Relaxed surfaces of LaInBiSb (P21/m)

Miller indices refer to the conventional cell with roughly a = 4.7 Å, b = 4.5 Å, c = 11.8 Å, beta = 99.8°. A slab's termination, or an adsorbate's site, needn't be the most stable one. Unless it was free, the lattice is the bulk crystal's, which may come from another functional.

A (11-2) slab (8 Bi, 8 In, 8 La and 8 Sb atoms), relaxed in r2SCAN+rVV10:
32
Lattice="6.4031 0 0 -1.1807 12.884 0 0 0 25.3615" pbc="T T F"
Sb 1.632 3.304 8.227
Sb 0.312 8.315 8.226
La 3.548 9.2 8.198
Bi 2.003 12.233 8.23
In -0.395 5.535 8.269
Bi 5.248 12.218 8.267
In 3.026 5.782 8.525
La 4.852 2.404 8.725
La 0.44 10.464 10.837
Bi 0.024 0.581 11.145
In 2.236 7.018 11.105
Bi 3.28 0.555 11.166
Sb 4.956 4.579 11.207
In 5.724 7.35 11.178
Sb 3.607 9.596 11.323
La 1.737 3.64 11.532
La 3.752 11.731 13.83
Sb 1.882 5.775 14.039
Bi 0.243 1.906 14.216
Bi 3.39 1.933 14.195
In -0.234 8.021 14.183
Sb 0.533 10.792 14.154
In 3.253 8.353 14.257
La 5.049 4.907 14.525
La 1.818 0.083 16.636
In 2.463 9.589 16.837
Bi 3.486 3.138 17.132
Bi 0.241 3.154 17.095
Sb 5.178 7.057 17.135
In -0.519 9.836 17.093
Sb 3.857 12.067 17.135
La 1.941 6.171 17.163

A (001) slab (2 Bi, 2 In, 2 La and 2 Sb atoms), relaxed in r2SCAN+rVV10 with the first 4 atoms held:
8
Lattice="4.4323 0 0 0 4.621 0 0 0 25.3958" pbc="T T F"
Sb 1.108 3.461 10.295
La 3.324 1.165 11.294
Bi 3.324 3.472 13.914
Bi 1.108 1.149 13.956
In 1.108 1.142 7.928
In 3.324 3.451 7.942
La 1.108 3.46 16.635
Sb 3.324 1.149 17.267

A (110) slab (8 Bi, 8 In, 8 La and 8 Sb atoms), relaxed in r2SCAN+rVV10 with the first 12 atoms held:
32
Lattice="6.4031 0 0 -1.4475 11.9513 0 0 0 27.7485" pbc="T T F"
In 5.638 5.623 12.162
Bi 1.825 11.744 12.288
Bi -1.385 11.787 12.284
In 2.652 5.957 12.409
Sb 0.283 7.964 13.448
La 3.495 8.955 13.574
La 1.727 2.253 14.174
Sb 4.939 3.244 14.3
In 2.57 5.251 15.339
Bi -1.243 11.372 15.465
Bi 1.949 11.415 15.461
In -0.416 5.585 15.586
Sb 4.664 3.868 7.953
La 1.513 2.908 8.094
In 2.357 5.901 9.01
Bi 0.035 0.062 9.134
Bi 3.111 0.096 9.106
In -0.68 6.138 9.25
Sb 3.346 8.264 10.279
La 0.173 9.259 10.459
La 4.802 2.588 10.998
Sb 1.615 3.59 11.172
Sb 3.607 7.618 16.577
La 0.42 8.621 16.751
La 5.049 1.95 17.29
Sb 1.876 2.944 17.47
In -0.501 5.07 18.499
Bi -1.216 11.146 18.615
Bi 2.111 11.112 18.643
In 2.865 5.307 18.738
La 3.709 8.3 19.655
Sb 0.559 7.34 19.795

A (11-1) slab (16 Bi, 16 In, 16 La and 16 Sb atoms), relaxed in r2SCAN+rVV10:
64
Lattice="12.1551 0 0 -1.9885 12.6508 0 0 0 28.3041" pbc="T T F"
Bi 10.404 9.446 8.035
Bi 9.894 12.456 8.04
Sb 2.739 5.201 8.8
Sb 1.715 11.49 8.801
La 2.324 1.814 9.137
La 1.319 8.225 9.137
In 5.565 1.153 9.371
In 4.57 7.541 9.373
In 5.272 4.126 9.642
In 4.271 10.502 9.699
La 7.792 10.574 9.938
Sb 8.355 1.009 9.981
Sb 7.344 7.27 9.994
La 8.693 4.248 10.105
Bi -0.323 3.059 10.815
Bi -0.814 6.236 10.84
Bi -1.278 9.39 11.04
Bi -1.767 12.58 11.042
Sb 3.805 2.022 12.005
Sb 2.811 8.358 12.01
La 2.321 5.049 12.085
La 1.327 11.373 12.125
In 5.725 5.165 12.399
In 4.765 11.449 12.458
In 6.595 1.729 12.599
In 5.596 8.092 12.639
La 9.816 1.091 13.023
La 8.821 7.436 13.017
Sb 7.401 10.482 13.213
Sb 8.346 4.154 13.254
Bi 0.236 3.093 13.971
Bi -0.295 6.229 13.992
Bi -0.699 9.414 14.312
Bi -1.231 12.55 14.333
Sb 2.815 11.489 15.05
Sb 3.76 5.161 15.091
La 3.333 1.901 15.281
La 2.339 8.207 15.287
In 6.555 1.263 15.705
In 5.565 7.551 15.665
In 6.395 4.194 15.846
In 5.436 10.477 15.905
La 9.834 4.27 16.179
La 8.84 10.594 16.22
Sb 9.344 0.97 16.299
Sb 8.35 7.285 16.294
Bi 0.773 3.063 17.262
Bi 0.284 6.253 17.264
Bi -0.181 9.407 17.464
Bi -0.671 12.584 17.489
La 2.468 11.395 18.199
Sb 4.794 1.983 18.323
Sb 3.817 8.373 18.31
La 3.369 5.069 18.366
In 6.89 5.141 18.605
In 5.889 11.517 18.662
In 7.585 1.839 18.933
In 6.591 8.102 18.931
La 10.825 1.178 19.167
La 9.842 7.418 19.167
Sb 9.446 4.153 19.503
Sb 8.421 10.442 19.504
Bi 1.266 3.187 20.264
Bi 0.757 6.197 20.269
